Relaxed point defects in Cu2HgGeSeS3 (Cm)

Each is one defect in a periodic cell, named by the atoms that it adds and removes. Nearby atoms may have rearranged, and its site needn't be the most stable one. Unless it was free, the lattice is the bulk crystal's, which may come from another functional.

One S vacancy (Cu12Ge6Hg6S17Se6, charge -2), relaxed in r2SCAN:
47
Lattice="3.8917 -7.877 -5.3233 4.0042 -7.877 5.317 -7.8959 -7.877 0.0063" pbc="T T T"
Hg -2.126 -14.606 -4.15
S 1.9 -9.644 -4.112
Ge -2.041 -12.051 -2.785
Hg -1.872 -8.007 -2.772
Ge 1.793 -15.759 -2.651
Ge 1.976 -7.88 -2.663
Hg -5.798 -11.791 -2.596
Hg 1.913 -11.789 -2.581
Se -3.948 -15.731 -1.425
S -0.035 -15.75 -1.419
S 4.121 -11.837 -1.281
Se -4.104 -7.979 -1.274
Se -0.197 -19.745 -1.179
Se 3.724 -15.764 -1.231
S -3.76 -11.775 -1.169
S 0.192 -7.865 -1.242
Se -0.186 -3.947 -1.211
Se -0.221 -11.757 -1.112
Cu -0.356 -21.946 -0.237
Cu -3.646 -5.927 -0.212
Cu 3.964 -9.868 -0.068
Cu 0.005 -17.543 -0.012
Cu 0.001 -13.953 -0.032
Cu -3.924 -13.755 -0.039
Cu 3.925 -13.689 0.025
Cu 3.938 -17.855 0.089
Cu -0.009 -9.7 0.101
Cu 0.005 -6.011 0.089
Cu -4.008 -9.993 0.201
Cu 0.061 -1.922 0.152
S 1.931 -17.955 1.154
S -1.994 -17.562 1.162
S -1.986 -14.003 1.179
S 5.852 -13.966 1.234
S 1.928 -13.632 1.194
S 2.008 -10.074 1.158
S -1.998 -9.64 1.24
S -1.971 -6.089 1.25
S 1.992 -5.725 1.164
S -5.937 -9.939 1.391
Hg 1.951 -7.892 2.519
Ge -1.993 -15.792 2.561
Hg -1.933 -11.854 2.621
Ge 1.978 -11.846 2.58
Ge 1.965 -3.925 2.568
S -3.794 -15.928 3.943
S 0.219 -11.832 4.055

One S vacancy (Cu12Ge6Hg6S17Se6, charge -1, atomic moments summing to 0.8 μB), relaxed in r2SCAN:
47
Lattice="3.8917 -7.877 -5.3233 4.0042 -7.877 5.317 -7.8959 -7.877 0.0063" pbc="T T T"
S 1.896 -9.649 -4.119
Hg -2.097 -14.462 -4.031
Ge 1.802 -15.768 -2.653
Ge -2.06 -11.969 -2.726
Ge 1.976 -7.887 -2.674
Hg -5.844 -11.793 -2.632
Hg 1.929 -11.789 -2.61
S -0.032 -15.763 -1.427
Se -3.935 -15.726 -1.448
S 4.116 -11.838 -1.286
S 0.187 -7.876 -1.261
Se -0.202 -19.733 -1.193
Se 3.712 -15.785 -1.206
S -3.783 -11.791 -1.189
Se -4.134 -7.98 -1.241
Se -0.192 -3.959 -1.205
Se -0.228 -11.758 -1.136
Cu -0.359 -21.94 -0.251
Cu -3.628 -5.936 -0.205
Cu 3.976 -9.864 -0.085
Cu 0.004 -17.548 -0.016
Cu -0.009 -13.96 -0.047
Cu -3.94 -13.763 -0.039
Cu 3.926 -13.69 0.016
Cu 3.928 -17.873 0.085
Cu 0.02 -9.687 0.118
Cu 0.011 -6.028 0.079
Cu -3.987 -10.004 0.191
Cu 0.059 -1.938 0.152
S 1.92 -17.985 1.16
S -1.994 -17.556 1.162
S -1.988 -14 1.171
S 5.857 -13.97 1.227
S 1.924 -13.634 1.181
S 2.027 -10.071 1.158
S -1.982 -9.651 1.236
S 1.989 -5.736 1.175
S -5.922 -9.963 1.35
S -1.957 -6.097 1.258
Hg 2.11 -15.861 2.558
Ge -1.998 -15.784 2.555
Hg -1.927 -11.863 2.618
Ge 1.982 -11.852 2.576
Hg 1.941 -7.891 2.56
Ge 1.956 -3.931 2.567
S -3.767 -15.922 3.976
S 0.222 -11.846 4.049

One Se vacancy (Cu12Ge6Hg6S18Se5, charge -2), loosely relaxed in r2SCAN:
47
Lattice="3.8917 -7.877 -5.3233 4.0042 -7.877 5.317 -7.8959 -7.877 0.0063" pbc="T T T"
S 1.851 -9.65 -4.316
S -2.049 -13.698 -4.05
Hg 1.934 -11.74 -2.89
Ge -2.052 -11.855 -2.831
Ge 2.192 -7.903 -2.763
S 0.002 -15.765 -1.498
S 4.1 -11.783 -1.417
S 0.228 -7.877 -1.375
Se -0.212 -19.702 -1.27
Hg -3.188 -15.732 -1.321
Se 3.723 -15.74 -1.34
S -3.794 -11.8 -1.335
Se -0.207 -11.792 -1.301
Se -4.086 -7.86 -1.269
Se -0.172 -3.922 -1.29
Cu 3.9 -17.843 -0.103
Cu 0.011 -17.552 -0.105
Cu 0.021 -13.957 -0.131
Cu 3.908 -13.647 -0.101
Cu 0.068 -21.784 0.041
Cu -4.003 -9.95 0.033
Cu 0.041 -9.711 -0.05
Cu 0.051 -6.043 -0.042
Cu -3.801 -13.513 0.131
Cu 4.093 -10.13 0.126
Cu -4.009 -5.804 0.056
Cu 0.066 -1.869 0.052
S 5.871 -14.013 0.995
S 1.941 -17.926 1.087
S 1.938 -13.599 1.08
S 2.026 -10.021 1.087
S -1.973 -9.637 1.114
S -1.962 -6.092 1.108
S 2.028 -5.734 1.089
S -1.896 -17.575 1.229
S -1.876 -13.947 1.209
S -5.919 -9.914 1.263
Hg 5.995 -12.016 2.506
Ge -5.911 -11.759 2.473
Ge 1.989 -11.835 2.5
Ge -2.084 -7.86 2.543
Ge -1.945 -15.755 2.58
Hg 2.151 -15.788 2.567
Hg -1.91 -11.726 2.602
Hg 2.067 -7.874 2.604
S -3.69 -15.769 4.014
S 0.242 -11.858 3.955

One Se vacancy (Cu12Ge6Hg6S18Se5, charge -1, atomic moments summing to 0.8 μB), loosely relaxed in r2SCAN:
47
Lattice="3.8917 -7.877 -5.3233 4.0042 -7.877 5.317 -7.8959 -7.877 0.0063" pbc="T T T"
S 1.87 -9.651 -4.275
S -2.053 -13.712 -4.035
Hg 1.942 -11.77 -2.851
Ge -2.041 -11.854 -2.832
Ge 2.094 -7.888 -2.802
Hg -1.853 -7.913 -2.735
S 0.004 -15.77 -1.502
Hg -3.289 -15.736 -1.502
S 4.113 -11.798 -1.401
Se -0.193 -19.705 -1.268
Se 3.72 -15.747 -1.342
S -3.793 -11.799 -1.344
Se -0.206 -11.798 -1.292
Se -4.089 -7.861 -1.259
S 0.264 -7.867 -1.339
Se -0.173 -3.921 -1.28
Cu 3.911 -17.84 -0.1
Cu 0.027 -17.55 -0.101
Cu 0.057 -13.972 -0.128
Cu 3.906 -13.662 -0.103
Cu 0.041 -9.719 -0.054
Cu 0.065 -21.784 0.049
Cu -3.999 -9.949 0.04
Cu 0.054 -6.027 -0.027
Cu -3.795 -13.517 0.118
Cu 4.071 -10.118 0.101
Cu -4.005 -5.81 0.073
Cu 0.065 -1.873 0.061
S 5.881 -14 1.027
S 1.954 -17.917 1.103
S 1.955 -13.607 1.106
S 2.02 -10.027 1.1
S -1.965 -9.638 1.101
S -1.956 -6.093 1.1
S 2.039 -5.727 1.107
S -1.921 -17.532 1.172
S -1.875 -13.978 1.168
S -5.918 -9.908 1.278
Hg 5.992 -11.945 2.507
Ge -5.894 -11.757 2.487
Ge 1.987 -11.835 2.516
Ge -2.083 -7.863 2.533
Ge -1.949 -15.754 2.585
Hg -1.913 -11.745 2.584
Hg 2.077 -7.877 2.598
S -3.695 -15.77 4.018
S 0.24 -11.861 3.972

One Hg vacancy (Cu12Ge6Hg5S18Se6, charge -2), relaxed in r2SCAN:
47
Lattice="3.8917 -7.877 -5.3233 4.0042 -7.877 5.317 -7.8959 -7.877 0.0063" pbc="T T T"
S 1.871 -9.642 -4.151
S -2.049 -13.676 -4.045
Ge -2.068 -11.858 -2.815
Ge 1.791 -15.749 -2.714
Hg 1.977 -11.825 -2.724
Ge 1.978 -7.877 -2.7
Se -3.955 -15.756 -1.464
S -0.006 -15.765 -1.445
Se 3.722 -15.745 -1.277
S -3.781 -11.795 -1.299
Se -0.228 -11.791 -1.267
S 4.118 -11.83 -1.328
S 0.156 -7.875 -1.327
Se -0.213 -3.902 -1.25
Se -0.228 -19.712 -1.246
Se -4.162 -7.856 -1.243
Cu -0.011 -17.562 -0.063
Cu -0.011 -13.961 -0.071
Cu -3.958 -13.772 -0.101
Cu 3.97 -9.87 -0.102
Cu 3.938 -17.839 -0.01
Cu 3.95 -13.682 0.006
Cu 0.011 -9.73 0.009
Cu 0.01 -6.014 -0.004
Cu 0.051 -21.785 0.074
Cu -3.988 -9.961 0.068
Cu -4.003 -5.793 0.087
Cu 0.035 -1.861 0.105
S 1.935 -17.905 1.128
S -2.003 -13.984 1.126
S 1.925 -13.585 1.127
S 1.997 -10.031 1.12
S 1.973 -5.738 1.133
S -2.001 -17.527 1.154
S 5.904 -13.991 1.161
S -1.988 -9.641 1.167
S -1.984 -6.11 1.151
S -5.922 -9.959 1.267
Ge 1.945 -11.808 2.543
Ge 1.958 -3.901 2.498
Hg -1.893 -19.703 2.593
Hg 2.028 -15.774 2.573
Ge -2.004 -15.748 2.558
Hg -1.943 -11.825 2.59
Hg 2.047 -7.876 2.596
S -3.728 -15.769 4.041
S 0.205 -11.84 4.01

One Ge vacancy (Cu12Ge5Hg6S18Se6, charge -4), loosely relaxed in r2SCAN:
47
Lattice="3.8917 -7.877 -5.3233 4.0042 -7.877 5.317 -7.8959 -7.877 0.0063" pbc="T T T"
S -2.042 -13.627 -4.16
S 1.9 -9.69 -4.136
Hg 1.975 -12.121 -2.924
Ge -2.01 -11.854 -2.75
Ge 1.914 -7.891 -2.794
Hg -1.632 -15.782 -2.537
Se 3.461 -15.773 -1.378
Se -0.187 -19.672 -1.255
S -3.789 -11.851 -1.326
Se -0.156 -11.813 -1.269
S 4.086 -11.823 -1.324
Se -4.168 -7.885 -1.263
S 0.2 -7.861 -1.317
Se 3.794 -7.862 -1.333
Se -0.182 -3.91 -1.293
S 0.319 -15.722 -1.171
Cu 3.964 -17.709 -0.058
Cu 3.901 -13.806 -0.11
Cu 0.021 -21.761 -0.004
Cu 0.004 -17.565 0.037
Cu -3.983 -13.71 0.024
Cu -3.907 -9.996 0.038
Cu 3.914 -9.95 -0.023
Cu -0.048 -9.735 0.017
Cu -0.038 -6.014 0.04
Cu -3.912 -5.781 0.016
Cu 0.006 -1.865 0.019
Cu -0.044 -13.904 0.072
S 5.88 -13.998 1.098
S 1.951 -10.005 1.144
S -2.009 -9.523 1.097
S -2.003 -6.232 1.078
S 1.965 -17.952 1.166
S -2.039 -17.547 1.168
S -2.042 -13.919 1.232
S 1.943 -13.565 1.171
S -5.929 -10.024 1.167
S 1.935 -5.721 1.176
Hg -1.889 -11.501 2.426
Ge -2 -15.744 2.54
Hg -1.888 -19.746 2.559
Hg 2.053 -15.766 2.594
Ge 1.93 -11.774 2.552
Ge 1.955 -3.938 2.564
Hg 1.84 -7.893 2.942
S -3.723 -15.763 4.007
S 0.189 -11.788 3.998

One Ge vacancy (Cu12Ge5Hg6S18Se6, charge -3, atomic moments summing to 0.9 μB), loosely relaxed in r2SCAN:
47
Lattice="3.8917 -7.877 -5.3233 4.0042 -7.877 5.317 -7.8959 -7.877 0.0063" pbc="T T T"
S -2.025 -13.631 -4.171
S 1.892 -9.693 -4.139
Hg 1.97 -12.091 -2.883
Ge 1.925 -7.895 -2.793
Ge -2.01 -11.865 -2.749
Hg -1.644 -15.783 -2.577
Se 3.451 -15.761 -1.404
Se -0.185 -19.671 -1.26
S -3.787 -11.85 -1.322
Se -0.162 -11.812 -1.258
S 4.092 -11.833 -1.316
Se -4.165 -7.879 -1.266
S 0.212 -7.869 -1.308
Se 3.806 -7.867 -1.335
Se -0.176 -3.905 -1.289
S 0.283 -15.752 -1.157
Cu 3.956 -17.675 -0.065
Cu 3.875 -13.817 -0.102
Cu 0.024 -21.752 -0.003
Cu -3.99 -13.716 0.018
Cu -3.902 -9.987 0.025
Cu 3.904 -9.946 -0.027
Cu -0.059 -9.731 0.037
Cu 0.009 -5.969 0.005
Cu -3.872 -5.74 0.004
Cu -0.001 -1.859 0.018
Cu -0.02 -17.59 0.07
Cu -0.074 -13.925 0.052
S -1.964 -6.176 1.042
S 5.875 -14.014 1.085
S -2.02 -9.509 1.107
S 1.971 -17.953 1.175
S -2.048 -17.557 1.17
S -2.049 -13.925 1.231
S 1.923 -13.586 1.177
S -5.929 -10.034 1.16
S 1.948 -10.013 1.158
S 1.954 -5.741 1.204
Hg -1.888 -11.505 2.411
Hg -1.874 -19.772 2.547
Ge -2 -15.748 2.541
Ge 1.932 -11.791 2.547
Hg 2.063 -15.773 2.614
Ge 1.955 -3.938 2.565
Hg 1.845 -7.913 2.972
S -3.724 -15.76 4.008
S 0.187 -11.762 3.995

One interstitial S atom (Cu12Ge6Hg6S19Se6, charge -2), loosely relaxed in r2SCAN:
49
Lattice="3.8917 -7.877 -5.3233 4.0042 -7.877 5.317 -7.8959 -7.877 0.0063" pbc="T T T"
S -2.211 -13.591 -4.123
S 1.891 -9.669 -4.123
Hg -1.885 -15.881 -2.802
Ge 5.504 -11.917 -2.771
Ge -2.082 -11.773 -2.816
Ge 1.942 -7.91 -2.777
Hg -1.971 -7.89 -2.552
Hg 1.894 -11.951 -2.423
S -3.806 -11.761 -1.392
Se -0.142 -3.847 -1.395
Se -0.316 -19.667 -1.276
S 0.152 -15.8 -1.292
Se 3.686 -15.726 -1.326
S 0.231 -7.812 -1.267
Se 3.829 -7.835 -1.321
Se -0.301 -11.767 -1.199
Se -4.232 -7.891 -1.206
S 4.327 -11.663 -0.79
Cu -3.497 -13.625 -0.174
Cu 0.687 -5.867 -0.218
Cu -0.085 -21.734 -0.06
Cu -0.024 -17.661 0.026
Cu 3.96 -17.736 0.018
Cu 0.15 -13.922 -0.046
Cu 3.887 -13.712 0.009
Cu -0.088 -9.663 0.031
Cu -4.255 -5.736 -0.039
Cu -0.045 -1.855 0
Cu -3.967 -10.008 0.06
Cu 3.806 -9.713 0.145
S -2.383 -6.567 0.866
S 1.958 -17.854 1.145
S 5.872 -14.046 1.127
S -5.986 -10.093 1.127
S 2.547 -5.748 1.063
S -2.017 -17.437 1.152
S -1.767 -13.969 1.196
S 1.968 -13.631 1.231
S 1.839 -10 1.199
S -2.027 -9.879 1.227
S -0.208 -5.049 1.725
Hg -1.899 -19.71 2.373
Ge -2.1 -7.988 2.461
Hg 1.977 -7.717 2.511
Ge -2.009 -15.744 2.582
Ge 1.937 -11.802 2.562
Hg -1.98 -11.948 2.79
S -3.771 -15.742 4.01
S 0.248 -11.769 4.079

One interstitial S atom (Cu12Ge6Hg6S19Se6, charge -1, atomic moments summing to 0.8 μB), loosely relaxed in r2SCAN:
49
Lattice="3.8917 -7.877 -5.3233 4.0042 -7.877 5.317 -7.8959 -7.877 0.0063" pbc="T T T"
S -2.218 -13.597 -4.158
S 1.878 -9.613 -4.182
Hg -1.86 -15.847 -2.844
Ge -2.053 -11.789 -2.833
Ge 1.948 -7.878 -2.781
Hg -1.966 -7.885 -2.636
Hg 1.99 -11.592 -2.416
S -3.751 -11.781 -1.366
Se -0.358 -19.708 -1.277
S 0.14 -15.838 -1.292
Se 3.683 -15.67 -1.301
S 0.22 -7.885 -1.29
Se 3.844 -7.886 -1.346
Se -0.203 -3.906 -1.322
Se -0.25 -11.839 -1.246
Se -4.195 -7.887 -1.232
S 4.184 -11.595 -0.898
Cu -3.514 -13.692 -0.2
Cu -0.106 -21.774 -0.06
Cu 0.529 -5.959 -0.117
Cu -0.029 -17.69 0.008
Cu 3.943 -17.726 -0.046
Cu 0.106 -13.966 -0.029
Cu 3.926 -13.611 0.044
Cu -3.93 -9.979 0.023
Cu -0.063 -9.752 0.023
Cu -4.239 -5.764 -0.049
Cu -0.023 -1.866 0
Cu 3.855 -9.716 0.245
S -2.365 -6.453 0.96
S 2.522 -5.821 1.009
S 1.962 -17.876 1.114
S -5.948 -10.086 1.088
S -1.998 -17.5 1.191
S -1.8 -13.995 1.206
S 5.868 -13.983 1.159
S 1.952 -13.616 1.205
S 1.841 -10.005 1.235
S -2.013 -9.841 1.216
S -0.158 -5.049 1.793
Hg -1.893 -19.708 2.548
Ge -2.089 -7.965 2.483
Ge 1.692 -4.023 2.496
Ge -2.004 -15.768 2.589
Ge 1.903 -11.819 2.573
Hg 1.969 -7.732 2.554
Hg -2.017 -11.923 2.741
S -3.762 -15.767 4.009
S 0.196 -11.781 4.06

One interstitial Se atom (Cu12Ge6Hg6S18Se7, charge -2), loosely relaxed in r2SCAN:
49
Lattice="3.8917 -7.877 -5.3233 4.0042 -7.877 5.317 -7.8959 -7.877 0.0063" pbc="T T T"
S -1.986 -13.548 -4.536
S 1.918 -9.743 -4.175
Ge -3.038 -11.757 -3.519
Hg 2.284 -12.005 -2.798
Ge 1.919 -7.963 -2.79
Ge 5.812 -11.74 -2.66
Hg -1.934 -8.248 -2.653
Hg -2.06 -14.901 -2.419
S 0.175 -15.647 -1.392
Se -0.126 -19.719 -1.348
Se 3.744 -15.742 -1.311
Se -2.323 -12.083 -1.25
Se 0.249 -11.717 -1.328
S 0.192 -7.898 -1.313
Se -0.072 -3.897 -1.309
Se -4.13 -8.053 -1.228
Se 3.674 -7.825 -1.173
S 4.183 -11.829 -1.115
S -4.509 -11.937 -0.524
Cu 0.71 -13.772 -0.317
Cu -0.006 -21.898 -0.15
Cu 0.007 -17.553 -0.175
Cu -3.856 -5.895 -0.199
Cu 4.09 -17.841 -0.141
Cu -0.03 -5.99 -0.128
Cu 3.968 -9.914 0.018
Cu 0.056 -9.756 0.036
Cu 3.972 -13.746 0.061
Cu 0.075 -1.962 0.164
Cu -4.201 -9.905 0.416
Cu -4.335 -13.973 0.555
S 2.048 -17.831 0.854
S -1.992 -6.17 1.024
S -1.951 -17.492 1.059
S 5.97 -14.13 1.066
S -2.009 -9.68 1.113
S -2.153 -14.086 1.203
S 2.015 -10.04 1.185
S 2.105 -13.727 1.364
S 1.552 -5.77 1.496
S -6.103 -9.789 1.622
Hg -1.676 -19.751 2.476
Hg -1.791 -11.911 2.458
Ge -1.977 -7.898 2.48
Ge -1.959 -15.84 2.56
Ge 2.075 -11.832 2.556
Hg 2.151 -7.995 2.709
S 0.294 -11.843 3.935
S -3.651 -15.953 4.043

One interstitial Se atom (Cu12Ge6Hg6S18Se7, charge -1, atomic moments summing to 0.8 μB), loosely relaxed in r2SCAN:
49
Lattice="3.8917 -7.877 -5.3233 4.0042 -7.877 5.317 -7.8959 -7.877 0.0063" pbc="T T T"
S -1.954 -13.607 -4.5
S 1.929 -9.712 -4.208
Ge -3.033 -11.821 -3.498
Hg 2.155 -11.877 -2.82
Ge 1.923 -7.937 -2.798
Ge 5.802 -11.801 -2.677
Hg -1.886 -8.246 -2.722
Hg -2.05 -15.243 -2.645
S 0.13 -15.645 -1.376
Se -0.141 -19.72 -1.345
Se -4.079 -8.016 -1.266
S 0.2 -7.938 -1.316
Se -0.068 -3.988 -1.328
Se 3.699 -15.696 -1.237
Se -2.294 -11.964 -1.214
S 4.143 -11.836 -1.179
Se 3.714 -7.817 -1.209
Se 0.253 -11.829 -1.136
S -4.502 -11.815 -0.546
Cu 0.013 -21.885 -0.151
Cu 0.016 -17.554 -0.182
Cu -3.806 -5.88 -0.185
Cu 4.082 -17.837 -0.143
Cu 0.019 -6.055 -0.052
Cu 3.972 -9.921 -0.007
Cu 0.047 -1.995 0.034
Cu 0.143 -13.891 0.115
Cu 3.955 -13.677 0.105
Cu 0.076 -9.762 0.061
Cu -4.125 -13.85 0.395
Cu -4.17 -9.798 0.403
S 2.036 -17.893 0.846
S -1.941 -17.488 1.04
S 5.964 -14.115 1.054
S -1.953 -6.117 1.072
S -1.959 -14.041 1.196
S 2.051 -10.038 1.216
S -1.992 -9.606 1.154
S 2.046 -13.733 1.329
S 1.743 -5.821 1.407
S -6.134 -9.878 1.51
Hg -1.699 -19.723 2.444
Ge -1.923 -15.841 2.549
Hg -1.802 -11.812 2.511
Ge -1.993 -7.832 2.541
Ge 2.068 -11.864 2.554
Hg 2.048 -8.014 2.766
S 0.301 -11.841 3.947
S -3.653 -15.923 3.988

One interstitial Cu atom (Cu13Ge6Hg6S18Se6, charge +1), loosely relaxed in r2SCAN:
49
Lattice="3.8917 -7.877 -5.3233 4.0042 -7.877 5.317 -7.8959 -7.877 0.0063" pbc="T T T"
S 1.936 -9.473 -4.3
S -2.05 -13.606 -4.17
Ge -2.109 -11.836 -2.771
Ge 1.913 -7.765 -2.776
Hg -1.946 -15.774 -2.75
Hg 1.566 -11.265 -2.736
Cu 3.181 -13.26 -2.624
S 4.186 -11.769 -1.361
Se -0.118 -19.696 -1.254
S 0.156 -15.844 -1.308
Se 3.751 -15.759 -1.342
S -3.828 -11.839 -1.32
S 0.194 -7.896 -1.297
Se 3.763 -7.862 -1.286
Se -0.305 -11.912 -1.187
Se -4.12 -7.877 -1.246
Se -0.2 -3.991 -1.206
Cu 3.956 -13.668 -0.09
Cu 0.01 -21.775 -0.005
Cu 3.942 -17.836 -0.006
Cu 0.018 -17.665 0.046
Cu 0.056 -14.016 0.031
Cu -3.909 -13.69 -0.008
Cu -3.912 -9.978 -0.023
Cu 3.925 -9.904 0.034
Cu 0.019 -9.78 -0.023
Cu -3.966 -5.787 0.011
Cu 0.076 -1.896 -0.034
Cu 0.044 -6.07 0.135
S -1.957 -14.034 1.128
S 5.907 -13.913 1.1
S 1.995 -13.626 1.133
S 1.963 -10.102 1.141
S -5.884 -10.048 1.131
S -1.973 -9.797 1.129
S 1.988 -17.919 1.169
S -1.99 -17.555 1.153
S -2.008 -6.249 1.16
S 2.023 -5.744 1.181
Ge -5.82 -11.804 2.546
Ge -2.04 -8.055 2.53
Ge -1.957 -15.784 2.558
Hg 2.074 -15.762 2.612
Hg -1.839 -11.934 2.593
Ge 1.987 -11.868 2.568
Hg 5.944 -11.807 2.599
Hg 2.137 -7.989 2.576
S -3.683 -15.765 4.021
S 0.252 -11.824 4.022

One interstitial Hg atom (Cu12Ge6Hg7S18Se6, charge +2), loosely relaxed in r2SCAN:
49
Lattice="3.8917 -7.877 -5.3233 4.0042 -7.877 5.317 -7.8959 -7.877 0.0063" pbc="T T T"
S 2.014 -9.404 -4.316
S -2.071 -13.644 -4.17
Ge -2.19 -11.899 -2.755
Ge 1.981 -7.685 -2.784
Hg -1.933 -15.788 -2.745
Hg 2.958 -12.911 -2.734
Hg 1.02 -10.808 -2.729
Se -0.033 -19.719 -1.252
S 0.175 -15.895 -1.329
Se 3.749 -15.782 -1.296
S -3.887 -11.865 -1.302
Se -4.13 -7.895 -1.252
S 0.223 -7.905 -1.346
Se 3.789 -7.841 -1.268
Se -0.377 -12.053 -1.151
S 4.346 -11.717 -1.224
Se -0.203 -3.991 -1.196
Cu 0.071 -9.819 -0.098
Cu 0.022 -21.812 -0.04
Cu 3.953 -17.839 0.034
Cu -3.916 -13.695 0.033
Cu 3.993 -13.689 -0.033
Cu -3.89 -9.995 -0.032
Cu 3.934 -9.872 0.048
Cu 0.073 -6.082 0.048
Cu -4.015 -5.808 -0.025
Cu 0.151 -1.919 -0.033
Cu 0.041 -17.69 0.054
Cu 0.095 -14.158 0.106
S -2.062 -6.399 1.018
S -1.97 -17.544 1.137
S -1.943 -14.046 1.136
S 5.958 -13.853 1.105
S 2.02 -13.629 1.141
S 1.97 -10.106 1.145
S -1.935 -9.839 1.087
S 1.985 -17.96 1.203
S -5.836 -10.062 1.15
S 2.017 -5.758 1.203
Ge -2.009 -8.142 2.536
Ge -1.964 -15.797 2.558
Hg 2.055 -15.757 2.606
Hg -1.766 -11.946 2.576
Ge 1.995 -11.868 2.574
Ge -5.716 -11.811 2.558
Hg 5.919 -11.756 2.595
Hg 2.099 -7.99 2.593
S -3.691 -15.801 4.007
S 0.278 -11.822 4.046

One interstitial Hg atom (Cu12Ge6Hg7S18Se6, charge +1, atomic moments summing to 0.7 μB), loosely relaxed in r2SCAN:
49
Lattice="3.8917 -7.877 -5.3233 4.0042 -7.877 5.317 -7.8959 -7.877 0.0063" pbc="T T T"
S 1.986 -9.295 -4.425
S -2.057 -13.631 -4.141
Hg 2.925 -12.78 -2.768
Hg 1.023 -10.922 -2.816
Ge 1.982 -7.712 -2.823
Hg -1.938 -15.786 -2.735
Ge -2.199 -11.894 -2.705
S 0.242 -7.902 -1.358
Se 0.029 -19.709 -1.27
S 0.178 -15.89 -1.332
Se 3.729 -15.807 -1.301
S -3.94 -11.861 -1.303
Se 3.779 -7.853 -1.278
Se -4.138 -7.903 -1.245
Se -0.209 -3.991 -1.181
S 4.451 -11.765 -1.144
Se -0.499 -12.001 -1.046
Cu 0.075 -9.806 -0.117
Cu 0.046 -21.788 -0.035
Cu 0.101 -14.115 0.042
Cu -3.915 -13.698 0.024
Cu 3.98 -13.734 -0.045
Cu -3.901 -10.006 -0.008
Cu 3.942 -9.887 0.03
Cu -3.994 -5.823 0.011
Cu 0.144 -1.923 0.001
Cu 3.922 -17.865 0.055
Cu 0.042 -17.689 0.054
Cu 0.095 -6.09 0.06
S -2.026 -6.461 0.971
S -1.968 -17.526 1.137
S -1.94 -14.066 1.12
S 5.967 -13.843 1.105
S 2.01 -13.63 1.137
S 1.975 -10.102 1.136
S -1.939 -9.825 1.098
S 1.967 -17.961 1.23
S -5.843 -10.078 1.179
S 2.033 -5.765 1.216
Hg -1.729 -11.95 2.522
Ge -2.011 -8.114 2.52
Ge -1.962 -15.793 2.563
Hg 2.053 -15.752 2.626
Ge 1.996 -11.864 2.574
Ge -5.702 -11.829 2.595
Hg 5.887 -11.754 2.561
Hg 2.095 -7.99 2.619
S -3.679 -15.799 4.024
S 0.282 -11.841 4.054

One interstitial Ge atom (Cu12Ge7Hg6S18Se6, charge +4), loosely relaxed in r2SCAN:
49
Lattice="3.8917 -7.877 -5.3233 4.0042 -7.877 5.317 -7.8959 -7.877 0.0063" pbc="T T T"
S 1.931 -9.447 -4.293
S -2.062 -13.572 -4.147
Ge 1.873 -7.744 -2.759
Hg -1.999 -15.688 -2.719
Ge -2.134 -11.823 -2.737
Hg 1.494 -11.211 -2.713
S 4.052 -11.773 -1.472
Se 3.785 -15.786 -1.43
S 0.083 -15.826 -1.26
S -3.865 -11.86 -1.29
S 0.159 -7.881 -1.28
Se 3.707 -7.919 -1.261
Se -0.169 -19.625 -1.191
Se -0.318 -11.937 -1.171
Se -4.107 -7.851 -1.219
Se -0.245 -3.916 -1.194
Cu -3.875 -13.758 -0.059
Cu -0.083 -9.782 -0.077
Cu -0.005 -21.687 0.049
Cu 3.957 -13.641 0.025
Cu -3.975 -9.986 -0.048
Cu 0.018 -6.006 0.003
Cu -4.015 -5.752 -0.028
Cu 0.046 -1.811 -0.047
Cu 3.968 -17.961 0.118
Cu 0.009 -17.614 0.107
Cu 0.001 -14.005 0.08
Cu 3.906 -9.904 0.122
S 5.899 -13.879 1.132
S 1.964 -13.666 1.122
S 1.859 -10.21 1.053
S -5.922 -9.939 1.111
S -2.045 -9.764 1.096
S 1.975 -17.906 1.198
S -2.005 -17.523 1.198
S -1.996 -13.987 1.169
S -2.056 -6.155 1.251
S 1.973 -5.727 1.303
Ge -5.782 -11.617 2.55
Ge -2.186 -8.093 2.546
Hg 2.058 -15.768 2.62
Ge -1.948 -15.733 2.591
Hg -1.929 -11.868 2.592
Ge 1.954 -11.929 2.564
Hg 5.914 -11.779 2.625
Hg 2.449 -8.409 2.577
Ge -0.062 -5.869 2.551
S 0.195 -11.795 3.985
S -3.668 -15.647 4.085

One interstitial Ge atom (Cu12Ge7Hg6S18Se6, charge +2), loosely relaxed in r2SCAN:
49
Lattice="3.8917 -7.877 -5.3233 4.0042 -7.877 5.317 -7.8959 -7.877 0.0063" pbc="T T T"
S 1.824 -9.268 -4.304
S -2.159 -13.629 -4.139
Ge 0.74 -12.125 -3.698
Hg 2.893 -10.816 -2.763
Hg -1.968 -15.782 -2.7
Ge -2.25 -11.854 -2.699
Ge 1.825 -7.607 -2.734
Se -0.257 -11.926 -1.373
Se -0.092 -19.696 -1.266
S 0.128 -15.844 -1.296
S -3.956 -11.866 -1.27
S 0.12 -7.884 -1.283
Se 3.693 -7.876 -1.28
Se 3.713 -15.861 -1.227
S 4.269 -11.93 -1.198
Se -4.204 -7.93 -1.243
Se -0.319 -3.942 -1.159
Cu 0.03 -9.842 -0.079
Cu -0.06 -21.767 -0.043
Cu -0.033 -17.663 0.035
Cu -0.01 -13.956 -0.029
Cu 3.878 -13.79 0.042
Cu -4.021 -13.718 0.04
Cu -3.96 -10.011 0.029
Cu 3.916 -9.982 -0.003
Cu -0.027 -6.036 0.045
Cu 0.051 -1.856 0.038
Cu 3.861 -17.977 0.062
Cu -4.045 -5.929 0.062
S -2.02 -14.044 1.078
S 5.873 -13.78 1.145
S 1.895 -13.63 1.142
S 1.935 -10.102 1.126
S -1.972 -9.755 1.095
S 1.883 -17.946 1.225
S -2.031 -17.507 1.15
S -5.92 -10.095 1.205
S -2 -6.314 1.186
S 1.917 -5.797 1.197
Hg -1.905 -11.922 2.435
Ge -2.037 -15.749 2.555
Hg 2.004 -15.732 2.624
Ge -5.803 -11.905 2.583
Ge 1.918 -11.86 2.552
Hg 5.808 -11.675 2.64
Ge -2.027 -8.075 2.606
Hg 2.009 -7.993 2.601
S 0.14 -11.906 3.949
S -3.762 -15.762 4.015
